Relaxed structures from a DFT study of the reaction GaMe3 → GaMe2* + Me* (dissociative adsorption) on bare Ru(0001)

They can include metastable forms and reference structures, such as a clean host or a free molecule. Learned potentials proposed many of the starting structures, and made any amorphous part.

A slab (C3GaH9Ru64), relaxed in r2SCAN+rVV10 with the first 32 atoms held:
77
Lattice="10.788 0 0 -5.394 9.3427 0 0 0 25" pbc="T T F"
Ru 0 1.557 6
Ru 2.697 1.557 6
Ru 5.394 1.557 6
Ru 8.091 1.557 6
Ru -1.348 3.893 6
Ru 1.349 3.893 6
Ru 4.046 3.893 6
Ru 6.743 3.893 6
Ru -2.697 6.229 6
Ru 0 6.229 6
Ru 2.697 6.229 6
Ru 5.394 6.229 6
Ru -4.045 8.564 6
Ru -1.348 8.564 6
Ru 1.349 8.564 6
Ru 4.046 8.564 6
Ru 1.349 0.779 8.126
Ru 4.045 0.779 8.126
Ru 6.743 0.779 8.126
Ru 9.44 0.779 8.126
Ru 0 3.114 8.126
Ru 2.697 3.114 8.126
Ru 5.394 3.114 8.126
Ru 8.091 3.114 8.126
Ru -1.348 5.45 8.126
Ru 1.349 5.45 8.126
Ru 4.046 5.45 8.126
Ru 6.743 5.45 8.126
Ru -2.697 7.786 8.126
Ru 0 7.786 8.126
Ru 2.697 7.786 8.126
Ru 5.394 7.786 8.126
Ru 5.391 1.567 10.249
Ru 1.342 3.883 10.229
Ru 4.044 3.894 10.242
Ru 6.732 3.891 10.249
Ru -2.685 6.228 10.247
Ru 0.009 6.224 10.249
Ru 2.703 6.239 10.229
Ru -1.342 8.554 10.247
Ru -0.002 1.553 10.259
Ru 2.69 1.564 10.252
Ru 8.089 1.558 10.262
Ru -1.346 3.902 10.256
Ru 5.385 6.231 10.252
Ru -4.053 8.568 10.255
Ru 1.342 8.558 10.256
Ru 4.048 8.569 10.259
Ru 1.329 0.791 12.297
Ru 4.043 0.773 12.319
Ru 6.772 0.802 12.286
Ru 9.439 0.779 12.304
Ru 0.006 3.107 12.302
Ru 2.683 3.139 12.299
Ru 5.381 3.122 12.293
Ru 8.085 3.077 12.286
Ru 1.412 5.413 12.288
Ru 4.016 5.45 12.298
Ru 6.746 5.454 12.319
Ru -2.741 7.811 12.285
Ru 2.705 7.784 12.302
Ru 5.373 7.796 12.297
Ru -1.44 5.436 12.415
Ru -0.034 7.872 12.415
H 4.244 0.639 14.205
H 6.962 5.347 14.205
C -2.671 5.441 14.215
C -0.654 8.935 14.215
Ga 0.26 6.079 14.295
H -2.409 4.573 14.829
H -2.539 6.347 14.815
H -1.373 8.368 14.815
H 0.229 9.142 14.829
C 0.122 6.16 16.239
H 0.112 5.146 16.641
H -0.783 6.676 16.56
H 0.99 6.685 16.64

A slab (C3GaH9Ru64), relaxed in r2SCAN+rVV10 with the first 32 atoms held:
77
Lattice="10.788 0 0 -5.394 9.3427 0 0 0 25" pbc="T T F"
Ru 0 1.557 6
Ru 2.697 1.557 6
Ru 5.394 1.557 6
Ru 8.091 1.557 6
Ru -1.348 3.893 6
Ru 1.349 3.893 6
Ru 4.046 3.893 6
Ru 6.743 3.893 6
Ru -2.697 6.229 6
Ru 0 6.229 6
Ru 2.697 6.229 6
Ru 5.394 6.229 6
Ru -4.045 8.564 6
Ru -1.348 8.564 6
Ru 1.349 8.564 6
Ru 4.046 8.564 6
Ru 1.349 0.779 8.126
Ru 4.045 0.779 8.126
Ru 6.743 0.779 8.126
Ru 9.44 0.779 8.126
Ru 0 3.114 8.126
Ru 2.697 3.114 8.126
Ru 5.394 3.114 8.126
Ru 8.091 3.114 8.126
Ru -1.348 5.45 8.126
Ru 1.349 5.45 8.126
Ru 4.046 5.45 8.126
Ru 6.743 5.45 8.126
Ru -2.697 7.786 8.126
Ru 0 7.786 8.126
Ru 2.697 7.786 8.126
Ru 5.394 7.786 8.126
Ru 5.393 1.569 10.248
Ru -1.347 3.883 10.229
Ru 4.052 3.89 10.249
Ru 6.741 3.893 10.242
Ru -2.706 6.239 10.228
Ru -0.012 6.223 10.248
Ru 2.681 6.228 10.246
Ru 1.34 8.554 10.249
Ru -0.001 1.552 10.259
Ru 2.694 1.558 10.263
Ru 8.093 1.565 10.252
Ru 1.342 3.902 10.256
Ru 5.398 6.23 10.252
Ru -4.052 8.569 10.258
Ru -1.346 8.558 10.257
Ru 4.05 8.57 10.255
Ru 1.343 0.779 12.305
Ru 4.008 0.803 12.287
Ru 6.738 0.773 12.319
Ru 9.453 0.791 12.297
Ru -0.011 3.11 12.302
Ru 2.696 3.078 12.286
Ru 5.4 3.124 12.294
Ru 8.098 3.138 12.298
Ru -1.418 5.415 12.289
Ru 6.764 5.45 12.297
Ru 4.034 5.455 12.32
Ru -2.712 7.783 12.303
Ru 2.739 7.811 12.285
Ru 5.41 7.797 12.297
Ru 1.433 5.438 12.414
Ru 0.026 7.873 12.41
H 6.529 0.644 14.205
H 3.823 5.369 14.206
C 2.669 5.474 14.212
C 0.596 8.961 14.212
Ga -0.267 6.075 14.295
H 2.399 4.618 14.839
H 2.545 6.391 14.798
H 1.275 8.381 14.844
H -0.299 9.206 14.794
C -0.127 6.158 16.239
H -0.193 5.148 16.645
H 0.813 6.607 16.561
H -0.955 6.748 16.635

A slab (C3GaH9Ru64), relaxed in r2SCAN+rVV10 with the first 32 atoms held:
77
Lattice="10.788 0 0 -5.394 9.3427 0 0 0 25" pbc="T T F"
Ru 0 1.557 6
Ru 2.697 1.557 6
Ru 5.394 1.557 6
Ru 8.091 1.557 6
Ru -1.348 3.893 6
Ru 1.349 3.893 6
Ru 4.046 3.893 6
Ru 6.743 3.893 6
Ru -2.697 6.229 6
Ru 0 6.229 6
Ru 2.697 6.229 6
Ru 5.394 6.229 6
Ru -4.045 8.564 6
Ru -1.348 8.564 6
Ru 1.349 8.564 6
Ru 4.046 8.564 6
Ru 1.349 0.779 8.126
Ru 4.045 0.779 8.126
Ru 6.743 0.779 8.126
Ru 9.44 0.779 8.126
Ru 0 3.114 8.126
Ru 2.697 3.114 8.126
Ru 5.394 3.114 8.126
Ru 8.091 3.114 8.126
Ru -1.348 5.45 8.126
Ru 1.349 5.45 8.126
Ru 4.046 5.45 8.126
Ru 6.743 5.45 8.126
Ru -2.697 7.786 8.126
Ru 0 7.786 8.126
Ru 2.697 7.786 8.126
Ru 5.394 7.786 8.126
Ru 8.091 1.557 10.243
Ru -1.344 3.894 10.243
Ru 1.352 3.889 10.231
Ru 6.733 3.898 10.24
Ru -2.7 6.234 10.227
Ru 4.051 8.559 10.228
Ru -0.006 1.563 10.254
Ru 2.702 1.563 10.255
Ru 5.387 1.554 10.255
Ru 4.04 3.899 10.253
Ru -0.005 6.226 10.251
Ru 2.701 6.224 10.256
Ru 5.385 6.228 10.255
Ru -4.044 8.562 10.257
Ru -1.361 8.575 10.252
Ru 1.346 8.566 10.251
Ru 1.337 0.79 12.303
Ru 4.037 0.797 12.299
Ru 6.743 0.822 12.299
Ru 9.444 0.752 12.313
Ru 0.016 3.124 12.315
Ru 2.699 3.104 12.302
Ru 5.385 3.108 12.297
Ru 8.073 3.097 12.31
Ru -1.39 5.445 12.33
Ru 4.07 5.432 12.298
Ru 1.345 5.473 12.318
Ru 6.743 5.459 12.339
Ru -2.707 7.783 12.337
Ru 0.036 7.794 12.313
Ru 2.675 7.774 12.323
Ru 5.373 7.806 12.29
C -2.71 6.255 14.022
C 1.348 7.012 14.02
Ga 9.46 2.273 14.32
H 1.328 5.978 14.438
H -2.714 7.293 14.436
H 0.453 7.536 14.433
H -1.815 5.748 14.452
H 7.192 5.743 14.463
H 2.231 7.513 14.476
C -1.342 2.338 16.272
H 8.423 2.235 16.636
H -0.93 3.285 16.621
H -0.737 1.522 16.668

A slab (C3GaH9Ru64), relaxed in r2SCAN+rVV10 with the first 32 atoms held:
77
Lattice="10.788 0 0 -5.394 9.3427 0 0 0 25" pbc="T T F"
Ru 0 1.557 6
Ru 2.697 1.557 6
Ru 5.394 1.557 6
Ru 8.091 1.557 6
Ru -1.348 3.893 6
Ru 1.349 3.893 6
Ru 4.046 3.893 6
Ru 6.743 3.893 6
Ru -2.697 6.229 6
Ru 0 6.229 6
Ru 2.697 6.229 6
Ru 5.394 6.229 6
Ru -4.045 8.564 6
Ru -1.348 8.564 6
Ru 1.349 8.564 6
Ru 4.046 8.564 6
Ru 1.349 0.779 8.126
Ru 4.045 0.779 8.126
Ru 6.743 0.779 8.126
Ru 9.44 0.779 8.126
Ru 0 3.114 8.126
Ru 2.697 3.114 8.126
Ru 5.394 3.114 8.126
Ru 8.091 3.114 8.126
Ru -1.348 5.45 8.126
Ru 1.349 5.45 8.126
Ru 4.046 5.45 8.126
Ru 6.743 5.45 8.126
Ru -2.697 7.786 8.126
Ru 0 7.786 8.126
Ru 2.697 7.786 8.126
Ru 5.394 7.786 8.126
Ru 2.696 1.557 10.247
Ru -1.353 3.884 10.237
Ru 1.346 3.894 10.246
Ru 6.743 3.898 10.247
Ru 5.396 6.229 10.247
Ru -4.056 8.568 10.237
Ru 1.346 8.564 10.229
Ru 0.001 1.56 10.254
Ru 5.395 1.56 10.256
Ru 8.086 1.561 10.256
Ru 4.044 3.894 10.255
Ru -2.698 6.23 10.264
Ru -0.001 6.233 10.256
Ru 2.698 6.231 10.255
Ru -1.346 8.564 10.257
Ru 4.044 8.561 10.257
Ru 1.345 0.782 12.292
Ru 4.019 0.804 12.292
Ru 6.741 0.781 12.344
Ru 9.469 0.799 12.293
Ru -0.002 3.115 12.291
Ru 2.694 3.117 12.301
Ru 5.393 3.124 12.297
Ru 8.08 3.112 12.297
Ru -1.348 5.437 12.316
Ru 1.353 5.419 12.292
Ru 6.731 5.449 12.322
Ru 4.05 5.451 12.297
Ru -2.713 7.798 12.318
Ru 2.693 7.788 12.344
Ru 5.385 7.78 12.297
Ru 0.006 7.79 12.364
C 1.397 8.597 14.019
H 6.798 0.291 14.438
H 2.295 8.088 14.445
Ga -2.044 6.601 14.489
H 0.516 8.093 14.477
H -0.847 4.33 15.114
H -3.357 8.822 15.089
C -1.199 5.217 15.636
C -2.8 8.052 15.618
H -0.355 5.69 16.145
H -1.963 8.516 16.147
H -3.454 7.566 16.347
H -1.946 4.929 16.38

A slab (C3GaH9Ru64), relaxed in r2SCAN+rVV10 with the first 32 atoms held:
77
Lattice="10.788 0 0 -5.394 9.3427 0 0 0 25" pbc="T T F"
Ru 0 1.557 6
Ru 2.697 1.557 6
Ru 5.394 1.557 6
Ru 8.091 1.557 6
Ru -1.348 3.893 6
Ru 1.349 3.893 6
Ru 4.046 3.893 6
Ru 6.743 3.893 6
Ru -2.697 6.229 6
Ru 0 6.229 6
Ru 2.697 6.229 6
Ru 5.394 6.229 6
Ru -4.045 8.564 6
Ru -1.348 8.564 6
Ru 1.349 8.564 6
Ru 4.046 8.564 6
Ru 1.349 0.779 8.126
Ru 4.045 0.779 8.126
Ru 6.743 0.779 8.126
Ru 9.44 0.779 8.126
Ru 0 3.114 8.126
Ru 2.697 3.114 8.126
Ru 5.394 3.114 8.126
Ru 8.091 3.114 8.126
Ru -1.348 5.45 8.126
Ru 1.349 5.45 8.126
Ru 4.046 5.45 8.126
Ru 6.743 5.45 8.126
Ru -2.697 7.786 8.126
Ru 0 7.786 8.126
Ru 2.697 7.786 8.126
Ru 5.394 7.786 8.126
Ru -0.009 1.559 10.244
Ru 8.087 1.551 10.239
Ru 6.737 3.9 10.248
Ru -2.701 6.22 10.239
Ru -0.002 6.234 10.236
Ru 5.391 6.235 10.232
Ru 1.348 8.564 10.229
Ru 2.693 1.563 10.251
Ru 5.398 1.562 10.251
Ru -1.35 3.899 10.254
Ru 1.349 3.889 10.254
Ru 4.04 3.891 10.255
Ru 2.698 6.232 10.254
Ru -4.054 8.565 10.255
Ru -1.345 8.562 10.253
Ru 4.046 8.563 10.253
Ru 1.357 0.765 12.328
Ru 3.999 0.786 12.315
Ru 6.746 0.773 12.329
Ru 9.457 0.799 12.29
Ru -0.019 3.13 12.301
Ru 5.399 3.135 12.3
Ru 8.09 3.087 12.315
Ru 2.694 3.156 12.3
Ru 1.345 5.414 12.292
Ru 4.046 5.44 12.296
Ru -1.33 5.46 12.316
Ru 6.712 5.461 12.323
Ru -2.705 7.811 12.321
Ru 0.025 7.773 12.328
Ru 2.698 7.796 12.346
Ru 5.367 7.766 12.293
C 2.692 0.019 14.025
C 1.351 8.556 14.011
Ga 8.089 4.626 14.319
H 6.729 0.248 14.432
H 3.582 0.552 14.438
H 0.454 8.031 14.424
H 1.804 0.53 14.463
H 2.232 8.051 14.467
H -2.686 8.338 14.46
C -2.696 4.678 16.27
H 7.166 5.128 16.629
H -1.849 5.269 16.623
H 8.176 3.666 16.668

A slab (C3GaH9Ru64), relaxed in r2SCAN+rVV10 with the first 32 atoms held:
77
Lattice="10.788 0 0 -5.394 9.3427 0 0 0 25" pbc="T T F"
Ru 0 1.557 6
Ru 2.697 1.557 6
Ru 5.394 1.557 6
Ru 8.091 1.557 6
Ru -1.348 3.893 6
Ru 1.349 3.893 6
Ru 4.046 3.893 6
Ru 6.743 3.893 6
Ru -2.697 6.229 6
Ru 0 6.229 6
Ru 2.697 6.229 6
Ru 5.394 6.229 6
Ru -4.045 8.564 6
Ru -1.348 8.564 6
Ru 1.349 8.564 6
Ru 4.046 8.564 6
Ru 1.349 0.779 8.126
Ru 4.045 0.779 8.126
Ru 6.743 0.779 8.126
Ru 9.44 0.779 8.126
Ru 0 3.114 8.126
Ru 2.697 3.114 8.126
Ru 5.394 3.114 8.126
Ru 8.091 3.114 8.126
Ru -1.348 5.45 8.126
Ru 1.349 5.45 8.126
Ru 4.046 5.45 8.126
Ru 6.743 5.45 8.126
Ru -2.697 7.786 8.126
Ru 0 7.786 8.126
Ru 2.697 7.786 8.126
Ru 5.394 7.786 8.126
Ru 5.392 1.554 10.247
Ru 8.089 1.554 10.247
Ru -1.354 3.904 10.237
Ru 4.048 3.905 10.236
Ru -1.359 8.57 10.246
Ru 4.052 8.57 10.247
Ru -0.003 1.557 10.258
Ru 2.696 1.556 10.255
Ru 1.347 3.884 10.265
Ru 6.74 3.892 10.253
Ru -2.694 6.232 10.254
Ru -0.005 6.224 10.254
Ru 2.698 6.224 10.255
Ru 5.387 6.233 10.254
Ru -4.048 8.562 10.252
Ru 1.347 8.572 10.25
Ru 1.347 0.773 12.322
Ru 4.042 0.779 12.296
Ru 6.739 0.821 12.298
Ru 9.437 0.776 12.297
Ru -0.023 3.109 12.324
Ru 2.712 3.109 12.319
Ru 5.393 3.114 12.293
Ru 8.081 3.116 12.292
Ru -1.387 5.443 12.3
Ru 4.078 5.441 12.301
Ru 6.739 5.449 12.301
Ru 1.345 5.478 12.343
Ru -2.711 7.791 12.301
Ru 0.016 7.777 12.325
Ru 2.673 7.778 12.326
Ru 5.402 7.791 12.301
C 1.348 7.039 14.027
H 0.457 7.568 14.442
H 2.24 7.567 14.442
Ga 1.353 2.788 14.48
H 1.348 6.028 14.49
H -1.241 3.038 15.029
H 3.902 2.776 15.155
C -0.306 2.931 15.575
C 2.943 2.796 15.667
H -0.346 2.012 16.167
H -0.178 3.784 16.247
H 2.854 1.908 16.299
H 2.884 3.686 16.297
